Relaxed structures from a DFT study of interstitial O near the interface of Si4O5N2 on Si(001)

They can include metastable forms and reference structures, such as a clean host or a free molecule. Learned potentials proposed many of the starting structures, and made any amorphous part.

A periodic cell (H6N22O55Si154, charge -2), relaxed in r2SCAN:
237
Lattice="11.5491 0 0 0 11.5491 0 -0.5436 -0.5228 28.8671" pbc="T T T"
O 10.928 7.241 0.16
O 0.42 11.335 0.273
O 3.301 11.315 0.309
Si 2.191 3.319 0.42
Si 10.326 11.422 0.501
Si 9.341 3.817 0.574
O 5.014 6.028 0.586
Si 4.945 11.251 0.627
Si 4.532 7.571 0.654
Si 5.205 3.276 0.802
O 1.682 4.759 0.962
Si 9.488 7.439 1.008
Si 2.257 7.782 1.073
Si 1.852 11.377 1.128
Si 9.561 1.777 1.814
O 5.571 8.079 1.801
Si 9.56 9.586 1.949
Si 5.393 5.239 2.024
Si 5.502 1.461 2.119
Si 1.842 1.845 2.204
Si 9.347 5.515 2.229
Si 1.709 5.834 2.204
Si 5.55 9.665 2.28
Si 1.82 9.542 2.469
Si 7.586 1.737 3.255
Si 11.358 1.902 3.394
Si 7.34 5.617 3.391
Si 7.626 9.659 3.384
Si 11.314 5.653 3.516
Si 11.316 9.505 3.543
Si 3.706 1.758 3.603
Si 3.627 5.602 3.558
Si 3.725 9.602 3.765
Si 7.467 3.67 4.731
Si 7.486 7.617 4.708
Si 7.586 -0.05 4.814
Si 11.358 -0.046 4.798
Si 3.68 3.703 4.928
Si 11.362 3.738 4.868
Si 3.697 7.553 4.914
Si 11.311 7.575 4.885
Si 3.657 -0.054 5.056
Si 5.667 -0.089 6.232
Si 9.469 -0.074 6.203
Si 1.728 3.704 6.246
Si 5.63 3.699 6.226
Si 9.389 3.723 6.163
Si 1.722 7.566 6.214
Si 5.642 7.584 6.209
Si 9.366 7.569 6.183
Si 1.674 -0.091 6.255
Si 9.409 5.646 7.547
Si 9.426 9.519 7.528
Si 1.715 1.803 7.618
Si 5.622 1.797 7.603
Si 9.435 1.824 7.575
Si 1.732 5.648 7.585
Si 5.631 5.646 7.559
Si 1.708 9.505 7.552
Si 5.612 9.517 7.562
Si 3.671 1.773 8.928
Si 11.344 5.645 8.934
Si 3.685 5.655 8.928
Si 3.647 9.517 8.889
Si 7.526 9.524 8.928
Si 11.347 9.508 8.913
Si 7.526 1.784 8.957
Si 11.35 1.797 8.96
Si 7.52 5.647 8.954
Si -0.189 -0.138 10.322
Si 3.652 -0.146 10.298
Si 7.512 -0.135 10.34
Si -0.177 3.711 10.304
Si 3.676 3.696 10.271
Si 7.512 3.704 10.289
Si -0.182 7.604 10.277
Si 3.651 7.611 10.269
Si 7.522 7.602 10.283
Si 1.765 3.668 11.642
Si 5.588 3.701 11.636
Si 9.431 3.658 11.623
Si 9.455 7.623 11.626
Si 5.578 7.673 11.613
Si 1.752 -0.155 11.69
Si 5.554 -0.145 11.675
Si 9.447 -0.139 11.694
Si 1.74 7.573 11.653
Si 9.477 5.631 12.842
Si 5.532 5.709 12.853
Si 5.551 1.773 13.023
Si 1.75 5.602 12.963
Si 1.742 1.766 13.067
Si 9.435 1.774 13.065
Si 1.795 9.472 13.072
Si 5.606 9.534 13.116
Si 9.438 9.503 13.078
Si 7.511 5.783 14.051
Si -0.217 5.45 14.253
Si 3.687 5.685 14.318
Si -0.191 1.717 14.448
Si 7.47 1.735 14.389
Si 3.669 1.82 14.448
Si -0.157 9.421 14.396
Si 3.698 9.462 14.529
Si 7.548 9.623 14.523
Si 7.319 3.867 15.294
Si -0.132 7.373 15.533
Si 7.517 7.55 15.604
Si -0.198 -0.239 15.803
Si 3.727 -0.101 15.818
Si -0.265 3.625 15.835
Si 3.606 3.815 15.753
Si 3.722 7.483 15.885
Si 7.619 -0.022 16.049
Si 9.067 3.861 16.742
Si 5.616 4.449 16.806
Si 9.479 7.089 16.773
Si 1.674 6.882 16.928
Si 1.733 0.17 17.021
Si 5.77 6.793 16.953
H 1.705 1.667 17.074
Si 1.695 4.387 17.056
Si 5.581 -0.057 17.295
N 9.282 5.43 17.416
Si 9.67 -0.054 17.46
O 8.31 2.763 17.789
O 1.354 7.846 18.24
O 5.374 10.104 18.224
N 5.651 1.334 18.416
O 6.036 3.946 18.359
N 9.774 7.629 18.426
O 10.241 1.102 18.52
O 1.972 3.715 18.549
O 6.273 6.963 18.522
O 9.464 10.234 18.476
Si 6.9 2.593 18.594
Si 9.704 5.999 18.944
Si 1.838 -0.067 19.351
Si 9.382 8.93 19.424
O 11.135 5.432 19.461
N 3.555 -0.118 19.609
O 3.41 8.658 19.573
Si 4.428 9.928 19.552
Si 1.8 8.367 19.692
Si 4.539 1.306 19.765
N 1.043 1.48 19.949
Si 7.138 7.04 19.888
Si 10.865 1.315 20.014
Si 1.921 3.03 20.015
N 7.797 8.644 20.024
O 7.399 2.298 20.101
N 8.491 5.905 20.128
N 1.183 9.983 20.074
N 3.485 2.512 20.552
O 1.36 7.09 20.688
O 7.559 -0.327 20.813
O 10.127 2.503 20.846
Si 0.45 5.688 20.814
O 10.36 9.027 20.775
O 5.405 9.686 20.823
O 10.603 -0.001 20.913
H 6.156 6.808 20.948
O 1.332 4.282 20.977
Si 7.011 9.72 21.074
Si 7.039 1.162 21.219
Si -0.113 10.194 21.187
N 5.361 1.127 21.32
Si 9.024 5.626 21.73
Si 3.875 1.585 22.04
N 10.758 5.85 22.029
H 2.877 0.513 22.063
Si 9.25 2.644 22.224
O 8.638 4.137 22.234
O 7.983 1.641 22.441
O 8.111 6.673 22.566
O 7.317 9.25 22.611
O 0.509 10.372 22.689
Si 7.24 7.794 23.323
O 5.652 7.403 23.369
O 10.211 2.351 23.478
O 3.978 2.005 23.611
H 1.293 4.742 23.718
Si 10.975 6.145 23.715
O 10.805 7.732 24.056
Si 1.012 10.87 24.175
O 2.536 -0.113 24.337
H 7.089 4.369 24.326
N 0.881 5.456 24.305
O 3.236 8.058 24.336
O 9.667 5.517 24.459
O 0.092 0.548 24.683
Si 4.721 7.491 24.692
Si 3.611 0.993 24.872
Si 10.472 1.64 24.901
N 7.848 7.728 24.924
N 0.887 9.453 25.126
N 7.127 4.942 25.157
Si 8.405 6.065 25.32
Si 10.916 8.718 25.347
O 4.94 0.23 25.394
O 4.623 6.008 25.376
O 9.195 0.874 25.537
Si 2.208 8.473 25.546
O 9.803 9.878 25.451
N 5.388 8.605 25.816
O 10.854 2.84 25.891
Si 1.375 5.517 25.965
Si 7.069 8.808 26.039
N 7.284 10.526 26.03
O 3.054 1.928 26.056
Si 5.758 5.126 26.167
O 1.835 7.048 26.231
Si 8.91 10.992 26.242
O 2.519 4.438 26.346
O 2.969 9.376 26.634
Si 5.941 -0.103 26.652
O 10.902 7.847 26.703
N 5.137 3.644 26.764
N 8.888 6.115 26.945
Si 3.446 3.243 26.95
N 0.039 5.195 27.006
Si 4.458 9.092 27.168
O 6.494 1.279 27.289
Si -0.368 3.538 27.307
O 6.313 6.001 27.43
Si 10.485 6.446 27.43
O 7.468 8.351 27.548
O 9.249 11.031 27.826
O 0.78 2.575 27.921
Si 6.123 2.744 27.926
N 5.1 10.527 27.874
Si 7.65 6.768 27.957
O 4.367 7.86 28.186
O 7.514 3.417 28.411
O 10.008 3.528 28.392
N 3.231 2.858 28.632
H 1.147 7.443 28.593

A periodic cell (H6N22O55Si154, charge +1, net moment 1 μB), relaxed in r2SCAN:
237
Lattice="11.5491 0 0 0 11.5491 0 -0.5436 -0.5228 28.8671" pbc="T T T"
O 10.93 7.236 0.165
O 0.402 11.338 0.328
Si 2.19 3.31 0.415
O 3.3 11.314 0.352
Si 10.306 11.421 0.499
Si 9.342 3.823 0.568
O 5.024 6.026 0.603
Si 4.949 11.249 0.619
Si 4.542 7.57 0.663
Si 5.204 3.274 0.79
O 1.677 4.732 1
Si 9.486 7.432 0.992
Si 2.259 7.773 1.063
Si 1.846 11.367 1.149
Si 9.559 1.787 1.829
O 5.555 8.069 1.844
Si 5.39 5.234 2.031
Si 9.554 9.572 1.957
Si 5.504 1.466 2.128
Si 1.842 1.842 2.22
Si 9.351 5.518 2.236
Si 1.708 5.831 2.209
Si 5.539 9.66 2.296
Si 1.815 9.518 2.48
Si 7.585 1.729 3.274
Si 11.358 1.904 3.405
Si 7.343 5.612 3.397
Si 7.62 9.66 3.395
Si 11.313 5.657 3.526
Si 11.308 9.51 3.549
Si 3.708 1.753 3.609
Si 3.626 5.608 3.566
Si 3.713 9.604 3.78
Si 7.482 3.67 4.736
Si 7.48 7.617 4.708
Si 7.581 -0.055 4.829
Si 11.352 -0.045 4.806
Si 3.684 3.703 4.93
Si 11.367 3.742 4.876
Si 3.698 7.552 4.924
Si 11.311 7.577 4.89
Si 3.651 -0.054 5.07
Si 5.663 -0.089 6.24
Si 9.465 -0.068 6.213
Si 1.734 3.706 6.25
Si 5.634 3.691 6.222
Si 9.399 3.725 6.17
Si 1.721 7.573 6.216
Si 5.642 7.589 6.213
Si 9.361 7.579 6.18
Si 1.666 -0.081 6.262
Si 9.422 9.522 7.538
Si 1.715 1.807 7.628
Si 5.624 1.797 7.612
Si 9.438 1.828 7.589
Si 5.639 5.646 7.561
Si 1.737 5.652 7.589
Si 9.409 5.653 7.551
Si 1.706 9.512 7.556
Si 5.616 9.516 7.572
Si 3.673 1.778 8.932
Si 3.691 5.657 8.922
Si 11.344 5.655 8.932
Si 3.646 9.525 8.885
Si 7.524 9.53 8.937
Si 11.345 9.514 8.913
Si 7.528 1.79 8.965
Si 11.353 1.805 8.968
Si 7.524 5.653 8.958
Si -0.182 -0.136 10.32
Si 3.656 -0.141 10.296
Si 7.514 -0.126 10.341
Si -0.18 3.721 10.3
Si 3.677 3.703 10.268
Si 7.514 3.711 10.29
Si -0.177 7.609 10.273
Si 3.657 7.618 10.257
Si 7.525 7.606 10.283
Si 1.764 3.68 11.643
Si 5.589 3.709 11.64
Si 9.432 3.666 11.625
Si 9.457 7.626 11.628
Si 5.578 7.681 11.614
Si 1.756 -0.15 11.693
Si 5.557 -0.136 11.678
Si 9.451 -0.133 11.69
Si 1.743 7.58 11.655
Si 9.478 5.636 12.843
Si 5.528 5.718 12.853
Si 5.555 1.783 13.026
Si 1.753 5.61 12.963
Si 1.743 1.774 13.062
Si 9.441 1.78 13.058
Si 1.802 9.477 13.078
Si 5.61 9.54 13.114
Si 9.445 9.509 13.072
Si 7.512 5.794 14.047
Si -0.217 5.453 14.252
Si 3.687 5.692 14.318
Si -0.187 1.719 14.445
Si 7.479 1.738 14.385
Si 3.666 1.826 14.446
Si -0.157 9.428 14.395
Si 3.708 9.47 14.53
Si 7.554 9.634 14.514
Si 7.322 3.873 15.281
Si -0.126 7.376 15.529
Si 7.525 7.562 15.597
Si 3.607 3.822 15.748
Si -0.186 -0.234 15.802
Si 3.727 -0.095 15.817
Si -0.262 3.625 15.831
Si 3.731 7.489 15.884
Si 7.62 -0.011 16.049
Si 9.066 3.864 16.744
Si 5.622 4.454 16.803
Si 9.486 7.088 16.782
Si 1.677 6.894 16.938
Si 1.739 0.17 17.03
H 1.718 1.669 17.04
Si 5.778 6.807 16.959
Si 1.7 4.384 17.07
Si 5.579 -0.049 17.303
N 9.289 5.43 17.408
Si 9.679 -0.052 17.471
O 8.305 2.757 17.761
O 1.354 7.857 18.233
O 5.371 10.103 18.201
O 6.047 3.952 18.342
N 5.648 1.344 18.404
N 9.776 7.629 18.418
O 10.25 1.108 18.509
O 1.98 3.706 18.542
O 6.287 6.963 18.513
O 9.46 10.224 18.453
Si 6.903 2.592 18.593
Si 9.707 6 18.95
Si 1.844 -0.065 19.367
O 11.144 5.437 19.448
Si 9.382 8.93 19.426
O 3.415 8.659 19.549
Si 4.432 9.928 19.545
N 3.563 -0.115 19.592
Si 1.806 8.371 19.695
Si 4.541 1.311 19.768
N 1.048 1.481 19.941
Si 7.141 7.04 19.895
Si 10.869 1.317 20.017
Si 1.927 3.03 20.022
N 7.798 8.644 20.018
O 7.409 2.294 20.089
N 8.492 5.903 20.124
N 1.19 9.986 20.074
N 3.49 2.513 20.551
O 1.364 7.091 20.677
O 7.564 -0.328 20.8
O 10.131 2.505 20.841
Si 0.453 5.69 20.812
O 10.367 9.025 20.763
O 5.411 9.687 20.809
O 10.603 -0.006 20.898
H 6.146 6.805 20.941
O 1.334 4.285 20.966
Si 7.015 9.723 21.075
Si 7.049 1.161 21.217
Si -0.11 10.194 21.191
N 5.37 1.131 21.312
Si 9.026 5.626 21.733
Si 3.886 1.586 22.046
N 10.761 5.854 22.024
H 2.889 0.512 22.059
Si 9.257 2.646 22.226
O 8.642 4.136 22.231
O 7.992 1.64 22.436
O 8.11 6.675 22.56
O 7.319 9.251 22.608
O 0.507 10.37 22.69
Si 7.241 7.795 23.323
O 5.653 7.407 23.372
O 10.217 2.351 23.478
O 3.987 1.999 23.617
H 1.298 4.745 23.724
Si 10.979 6.146 23.714
O 10.802 7.732 24.059
Si 1.014 10.865 24.178
O 2.538 -0.119 24.338
H 7.089 4.361 24.329
N 0.883 5.458 24.31
O 3.235 8.06 24.347
O 9.67 5.513 24.457
O 0.091 0.541 24.688
Si 4.719 7.49 24.691
Si 3.611 0.987 24.873
Si 10.474 1.635 24.899
N 7.85 7.723 24.927
N 0.888 9.45 25.134
N 7.129 4.933 25.161
Si 8.408 6.058 25.315
Si 10.918 8.715 25.349
O 4.939 0.229 25.408
O 4.621 6.007 25.38
O 9.195 0.875 25.543
O 9.802 9.873 25.465
Si 2.206 8.469 25.556
N 5.39 8.6 25.826
O 10.853 2.835 25.895
Si 1.377 5.518 25.967
Si 7.073 8.803 26.04
N 7.285 10.523 26.042
O 3.053 1.919 26.062
Si 5.757 5.125 26.161
O 1.84 7.044 26.248
Si 8.911 10.993 26.238
O 2.518 4.436 26.362
Si 5.945 -0.103 26.653
O 10.903 7.845 26.711
O 2.965 9.364 26.66
N 5.136 3.64 26.769
Si 3.446 3.237 26.941
N 8.888 6.105 26.947
N 0.043 5.19 27.017
Si 4.462 9.088 27.169
O 6.5 1.273 27.311
Si -0.37 3.536 27.302
O 6.306 5.99 27.438
Si 10.485 6.442 27.425
O 7.47 8.346 27.556
O 9.245 11.038 27.835
O 0.768 2.564 27.935
Si 6.125 2.745 27.914
Si 7.645 6.76 27.943
N 5.099 10.528 27.885
O 4.392 7.878 28.221
O 7.505 3.42 28.435
O 10.014 3.525 28.407
N 3.229 2.851 28.638
H 1.139 7.444 28.59

A periodic cell (H6N22O55Si154), relaxed in r2SCAN:
237
Lattice="11.5491 0 0 0 11.5491 0 -0.5436 -0.5228 28.8671" pbc="T T T"
O 10.893 7.393 0.119
O 0.408 11.314 0.331
O 3.302 11.273 0.35
Si 10.313 11.407 0.507
Si 9.301 3.849 0.565
O 4.984 6.062 0.588
Si 4.591 7.631 0.597
Si 4.953 11.26 0.618
Si 2.186 3.424 0.664
Si 5.185 3.294 0.821
Si 2.293 7.984 0.773
O 1.71 6.465 0.903
Si 9.469 7.468 0.992
Si 1.849 11.314 1.167
Si 9.566 1.788 1.805
O 5.58 8.081 1.815
Si 5.41 5.27 2.009
Si 9.541 9.584 1.971
Si 5.489 1.468 2.131
Si 1.752 5.308 2.058
Si 9.376 5.527 2.215
Si 1.84 1.758 2.264
Si 5.552 9.669 2.286
Si 1.809 9.443 2.477
Si 7.586 1.719 3.261
Si 11.345 1.837 3.421
Si 7.363 5.616 3.376
Si 7.617 9.654 3.408
Si 11.372 5.513 3.458
Si 3.624 5.563 3.512
Si 11.306 9.442 3.543
Si 3.709 1.712 3.641
Si 3.718 9.562 3.761
Si 7.481 3.661 4.714
Si 7.49 7.599 4.702
Si 7.579 -0.061 4.829
Si 11.346 7.472 4.822
Si 11.347 11.436 4.805
Si 3.685 3.681 4.917
Si 11.353 3.668 4.888
Si 3.695 7.509 4.889
Si 3.654 11.444 5.072
Si 9.396 7.517 6.143
Si 9.465 -0.112 6.212
Si 1.735 3.671 6.245
Si 5.636 3.67 6.212
Si 9.385 3.687 6.173
Si 1.727 7.526 6.194
Si 5.64 7.546 6.193
Si 5.663 11.424 6.241
Si 1.666 11.426 6.258
Si 9.408 5.617 7.548
Si 1.702 9.467 7.541
Si 9.434 9.466 7.517
Si 1.719 1.771 7.62
Si 5.623 1.769 7.602
Si 9.435 1.786 7.587
Si 1.739 5.619 7.583
Si 5.645 5.617 7.559
Si 5.616 9.473 7.56
Si 3.675 1.748 8.927
Si 3.693 5.625 8.92
Si 11.347 5.623 8.93
Si 3.644 9.488 8.875
Si 7.532 9.48 8.921
Si 11.349 9.478 8.908
Si 7.525 1.754 8.961
Si 11.356 1.775 8.963
Si 7.526 5.62 8.959
Si -0.182 -0.167 10.315
Si 3.655 -0.175 10.287
Si 7.516 -0.169 10.33
Si -0.179 3.69 10.301
Si 3.68 3.671 10.267
Si 7.516 3.676 10.29
Si -0.179 7.579 10.276
Si 3.656 7.589 10.258
Si 7.526 7.573 10.289
Si 9.434 3.639 11.626
Si 1.767 3.653 11.642
Si 5.591 3.68 11.639
Si 9.459 7.6 11.635
Si 5.577 7.653 11.616
Si 1.758 -0.176 11.689
Si 5.558 -0.168 11.67
Si 9.451 -0.161 11.688
Si 1.743 7.553 11.658
Si 9.477 5.609 12.849
Si 5.532 5.691 12.856
Si 5.558 1.752 13.024
Si 1.752 5.582 12.968
Si 1.742 1.749 13.063
Si 9.44 1.754 13.062
Si 1.8 9.457 13.082
Si 5.61 9.516 13.118
Si 9.445 9.488 13.08
Si 7.512 5.77 14.049
Si -0.217 5.433 14.255
Si 3.689 5.668 14.316
Si -0.187 1.702 14.446
Si 7.476 1.718 14.387
Si 3.669 1.806 14.443
Si -0.155 9.414 14.402
Si 3.708 9.453 14.533
Si 7.552 9.619 14.52
Si 7.324 3.853 15.291
Si -0.128 7.359 15.531
Si 7.526 7.544 15.597
Si -0.186 -0.244 15.815
Si 3.732 -0.107 15.823
Si -0.267 3.606 15.84
Si 3.607 3.802 15.753
Si 3.729 7.468 15.881
Si 7.62 -0.022 16.062
Si 9.064 3.852 16.751
Si 5.62 4.438 16.806
Si 9.485 7.079 16.779
Si 1.679 6.874 16.934
Si 1.745 0.166 17.032
H 1.726 1.665 17.046
Si 5.776 6.792 16.953
Si 1.699 4.366 17.07
Si 5.58 -0.05 17.316
N 9.284 5.422 17.412
Si 9.68 -0.049 17.483
O 8.303 2.753 17.784
O 1.362 7.841 18.233
O 5.361 10.1 18.213
N 5.652 1.334 18.435
O 6.04 3.945 18.353
N 9.774 7.624 18.42
O 10.242 1.109 18.536
O 6.279 6.965 18.511
O 9.473 10.225 18.468
Si 6.902 2.591 18.613
O 1.979 3.701 18.553
Si 9.7 5.995 18.948
Si 1.843 -0.064 19.368
Si 9.387 8.926 19.428
O 11.133 5.427 19.454
N 3.56 -0.115 19.62
O 3.411 8.656 19.565
Si 4.425 9.927 19.555
Si 1.802 8.365 19.692
Si 4.541 1.309 19.798
Si 7.135 7.047 19.889
Si 10.867 1.314 20.04
N 1.045 1.477 19.957
Si 1.923 3.028 20.032
N 7.798 8.651 20.017
O 7.405 2.311 20.117
N 8.482 5.906 20.122
N 1.183 9.981 20.062
N 3.486 2.517 20.571
O 1.353 7.089 20.68
O 7.556 -0.313 20.804
Si 0.443 5.687 20.815
O 10.37 9.018 20.771
O 5.409 9.691 20.816
O 10.601 -0.014 20.915
O 10.146 2.496 20.893
H 6.142 6.818 20.938
O 1.326 4.283 20.976
Si 7.014 9.733 21.069
Si 7.05 1.173 21.241
Si -0.105 10.187 21.189
N 5.369 1.148 21.351
Si 9.011 5.63 21.729
N 10.746 5.853 22.023
H 2.898 0.522 22.092
Si 3.88 1.609 22.075
O 8.622 4.143 22.233
Si 9.258 2.661 22.266
O 8.005 1.636 22.46
O 8.098 6.683 22.554
O 7.317 9.264 22.604
O 0.544 10.375 22.675
Si 7.231 7.808 23.312
O 5.645 7.411 23.358
O 3.947 2.057 23.643
O 10.192 2.437 23.555
H 1.268 4.758 23.731
Si 10.958 6.172 23.707
O 10.797 7.769 24.011
Si 1.028 10.89 24.164
H 7.043 4.406 24.326
N 0.858 5.48 24.31
O 3.228 8.089 24.332
O 2.542 -0.08 24.368
O 9.65 5.551 24.461
O 0.087 0.562 24.634
Si 4.715 7.525 24.679
Si 3.595 1.043 24.91
Si 10.514 1.677 24.942
N 7.843 7.753 24.912
N 0.89 9.479 25.121
N 7.098 4.959 25.17
Si 8.38 6.088 25.317
Si 10.907 8.76 25.298
O 4.945 0.298 25.406
O 4.603 6.055 25.394
O 9.8 9.929 25.406
Si 2.203 8.492 25.547
O 9.239 0.935 25.612
N 5.394 8.67 25.771
O 11.025 2.804 25.967
Si 1.342 5.548 25.97
Si 7.075 8.851 26.015
N 7.295 10.574 26.026
O 3.03 1.942 26.128
Si 5.726 5.152 26.178
O 1.831 7.068 26.232
Si 8.926 11.025 26.241
O 2.461 4.454 26.39
Si 5.956 -0.049 26.646
O 10.873 7.892 26.651
O 2.973 9.371 26.656
N 5.083 3.679 26.8
N 8.855 6.151 26.943
Si 3.39 3.277 27.015
N -0.005 5.259 27.007
Si 4.487 9.143 27.136
O 6.515 1.327 27.296
Si -0.391 3.618 27.352
O 6.289 6.014 27.445
Si 10.447 6.518 27.404
O 7.451 8.385 27.533
O 9.262 10.999 27.832
Si 6.076 2.769 27.932
Si 7.618 6.802 27.946
N 5.098 10.584 27.865
O 0.697 2.796 28.21
O 4.528 7.922 28.172
O 9.877 3.599 28.305
H 1.252 8.07 28.397
O 7.421 3.466 28.497
N 3.175 2.937 28.723

A periodic cell (H6N22O55Si154, charge -1, net moment 1 μB), relaxed in r2SCAN:
237
Lattice="11.5491 0 0 0 11.5491 0 -0.5436 -0.5228 28.8671" pbc="T T T"
O 10.929 7.239 0.161
O 0.411 11.339 0.293
O 3.3 11.314 0.323
Si 2.19 3.317 0.418
Si 10.316 11.42 0.501
Si 9.342 3.82 0.573
O 5.018 6.029 0.59
Si 4.945 11.249 0.625
Si 4.535 7.572 0.658
Si 5.205 3.276 0.798
O 1.678 4.752 0.972
Si 9.488 7.437 1.002
Si 2.257 7.779 1.071
Si 1.849 11.375 1.136
Si 9.561 1.781 1.818
O 5.564 8.074 1.819
Si 5.392 5.239 2.025
Si 9.56 9.58 1.95
Si 5.501 1.462 2.121
Si 1.842 1.845 2.208
Si 9.349 5.516 2.23
Si 1.708 5.833 2.204
Si 5.545 9.664 2.284
Si 1.818 9.536 2.471
Si 7.585 1.733 3.262
Si 11.358 1.903 3.398
Si 7.341 5.615 3.392
Si 7.623 9.659 3.386
Si 11.314 5.655 3.52
Si 11.314 9.504 3.545
Si 3.705 1.757 3.606
Si 3.627 5.604 3.559
Si 3.721 9.602 3.769
Si 7.474 3.669 4.73
Si 7.483 7.617 4.705
Si 7.583 -0.053 4.817
Si 11.354 -0.046 4.797
Si 3.682 3.703 4.926
Si 11.364 3.739 4.87
Si 3.696 7.554 4.914
Si 11.309 7.575 4.886
Si 3.652 -0.054 5.059
Si 5.663 -0.09 6.232
Si 9.467 -0.072 6.204
Si 1.73 3.704 6.246
Si 5.632 3.695 6.222
Si 9.393 3.723 6.165
Si 1.721 7.567 6.213
Si 5.641 7.585 6.208
Si 9.363 7.571 6.181
Si 1.669 -0.088 6.255
Si 9.406 5.648 7.549
Si 9.422 9.519 7.531
Si 1.714 1.803 7.62
Si 5.622 1.795 7.605
Si 9.435 1.824 7.58
Si 1.733 5.649 7.586
Si 5.636 5.645 7.559
Si 1.704 9.507 7.551
Si 5.612 9.515 7.563
Si 3.671 1.773 8.927
Si 11.343 5.647 8.932
Si 3.687 5.653 8.924
Si 3.644 9.519 8.884
Si 7.524 9.525 8.93
Si 11.345 9.509 8.912
Si 7.526 1.785 8.96
Si 11.351 1.798 8.962
Si 7.521 5.647 8.957
Si -0.188 -0.139 10.321
Si 3.652 -0.146 10.295
Si 7.511 -0.133 10.34
Si -0.181 3.713 10.303
Si 3.676 3.697 10.268
Si 7.511 3.704 10.29
Si -0.182 7.605 10.275
Si 3.652 7.613 10.262
Si 7.522 7.603 10.283
Si 1.764 3.671 11.641
Si 5.587 3.702 11.638
Si 9.43 3.66 11.624
Si 9.454 7.622 11.627
Si 5.576 7.675 11.612
Si 1.753 -0.155 11.69
Si 5.553 -0.143 11.675
Si 9.447 -0.138 11.693
Si 1.74 7.573 11.653
Si 9.475 5.632 12.844
Si 5.53 5.712 12.854
Si 5.552 1.775 13.024
Si 1.749 5.603 12.964
Si 1.741 1.767 13.065
Si 9.436 1.775 13.063
Si 1.796 9.473 13.074
Si 5.606 9.535 13.115
Si 9.44 9.504 13.076
Si 7.51 5.787 14.048
Si -0.219 5.45 14.252
Si 3.686 5.686 14.316
Si -0.19 1.717 14.445
Si 7.472 1.735 14.386
Si 3.667 1.821 14.446
Si -0.158 9.423 14.394
Si 3.701 9.463 14.528
Si 7.549 9.627 14.518
Si 7.321 3.869 15.289
Si -0.132 7.373 15.531
Si 7.52 7.554 15.602
Si -0.194 -0.238 15.802
Si 3.726 -0.1 15.817
Si -0.266 3.622 15.834
Si 3.605 3.817 15.751
Si 3.725 7.483 15.883
Si 7.617 -0.017 16.049
Si 9.066 3.862 16.742
Si 5.617 4.45 16.803
Si 9.481 7.088 16.776
Si 1.675 6.886 16.93
Si 1.735 0.169 17.023
Si 5.772 6.798 16.954
H 1.712 1.666 17.06
Si 1.695 4.383 17.061
Si 5.579 -0.054 17.297
N 9.284 5.43 17.413
Si 9.672 -0.054 17.463
O 8.307 2.76 17.777
O 1.354 7.848 18.237
O 5.372 10.103 18.214
N 5.649 1.337 18.411
O 6.039 3.948 18.352
N 9.775 7.629 18.422
O 10.245 1.104 18.515
O 1.975 3.712 18.547
O 6.276 6.962 18.519
O 9.461 10.23 18.466
Si 6.9 2.592 18.592
Si 9.705 5.999 18.945
Si 1.84 -0.067 19.355
Si 9.382 8.93 19.424
O 11.138 5.434 19.456
Si 4.429 9.927 19.548
N 3.558 -0.117 19.602
O 3.412 8.658 19.563
Si 1.802 8.368 19.692
Si 4.539 1.308 19.765
N 1.044 1.48 19.945
Si 7.139 7.04 19.889
Si 10.866 1.315 20.013
Si 1.923 3.029 20.018
N 7.797 8.644 20.02
O 7.402 2.297 20.095
N 8.491 5.904 20.126
N 1.185 9.984 20.073
N 3.486 2.512 20.552
O 1.361 7.09 20.684
O 7.56 -0.327 20.807
O 10.128 2.503 20.843
Si 0.451 5.688 20.813
O 10.362 9.026 20.77
O 5.407 9.687 20.816
O 10.603 -0.003 20.906
H 6.153 6.807 20.945
O 1.332 4.283 20.973
Si 7.012 9.721 21.073
Si 7.042 1.162 21.217
Si -0.112 10.194 21.188
N 5.364 1.128 21.317
Si 9.024 5.626 21.73
Si 3.878 1.585 22.042
N 10.758 5.852 22.027
H 2.882 0.511 22.061
Si 9.252 2.645 22.224
O 8.639 4.136 22.232
O 7.986 1.641 22.438
O 8.11 6.674 22.562
O 7.317 9.25 22.609
O 0.509 10.372 22.688
Si 7.24 7.794 23.323
O 5.652 7.405 23.37
O 10.212 2.351 23.478
O 3.981 2.004 23.612
H 1.295 4.743 23.719
Si 10.976 6.146 23.714
O 10.803 7.732 24.056
Si 1.013 10.868 24.175
O 2.536 -0.114 24.337
H 7.09 4.366 24.328
N 0.881 5.457 24.305
O 3.236 8.059 24.339
O 9.667 5.516 24.457
O 0.091 0.546 24.683
Si 4.72 7.491 24.692
Si 3.611 0.992 24.872
Si 10.472 1.638 24.9
N 7.848 7.727 24.924
N 0.887 9.452 25.128
N 7.128 4.939 25.159
Si 8.406 6.063 25.318
Si 10.917 8.718 25.347
O 4.94 0.231 25.399
O 4.623 6.008 25.377
O 9.195 0.874 25.539
Si 2.207 8.472 25.549
O 9.802 9.877 25.456
N 5.388 8.604 25.82
O 10.854 2.839 25.892
Si 1.375 5.517 25.965
Si 7.07 8.807 26.039
N 7.283 10.526 26.033
O 3.054 1.926 26.058
Si 5.758 5.126 26.165
O 1.837 7.046 26.235
Si 8.909 10.993 26.241
O 2.519 4.438 26.351
O 2.967 9.371 26.643
Si 5.942 -0.102 26.652
O 10.903 7.847 26.705
N 5.137 3.643 26.766
Si 3.446 3.242 26.948
N 8.888 6.112 26.945
N 0.04 5.193 27.009
Si 4.459 9.092 27.169
O 6.496 1.278 27.297
Si -0.369 3.537 27.305
O 6.311 5.999 27.432
Si 10.486 6.445 27.428
O 7.47 8.35 27.55
O 9.245 11.033 27.829
O 0.776 2.571 27.925
Si 6.124 2.745 27.923
N 5.099 10.528 27.878
Si 7.649 6.766 27.952
O 4.376 7.868 28.2
O 7.511 3.419 28.42
O 10.011 3.528 28.397
N 3.23 2.857 28.634
H 1.146 7.439 28.591
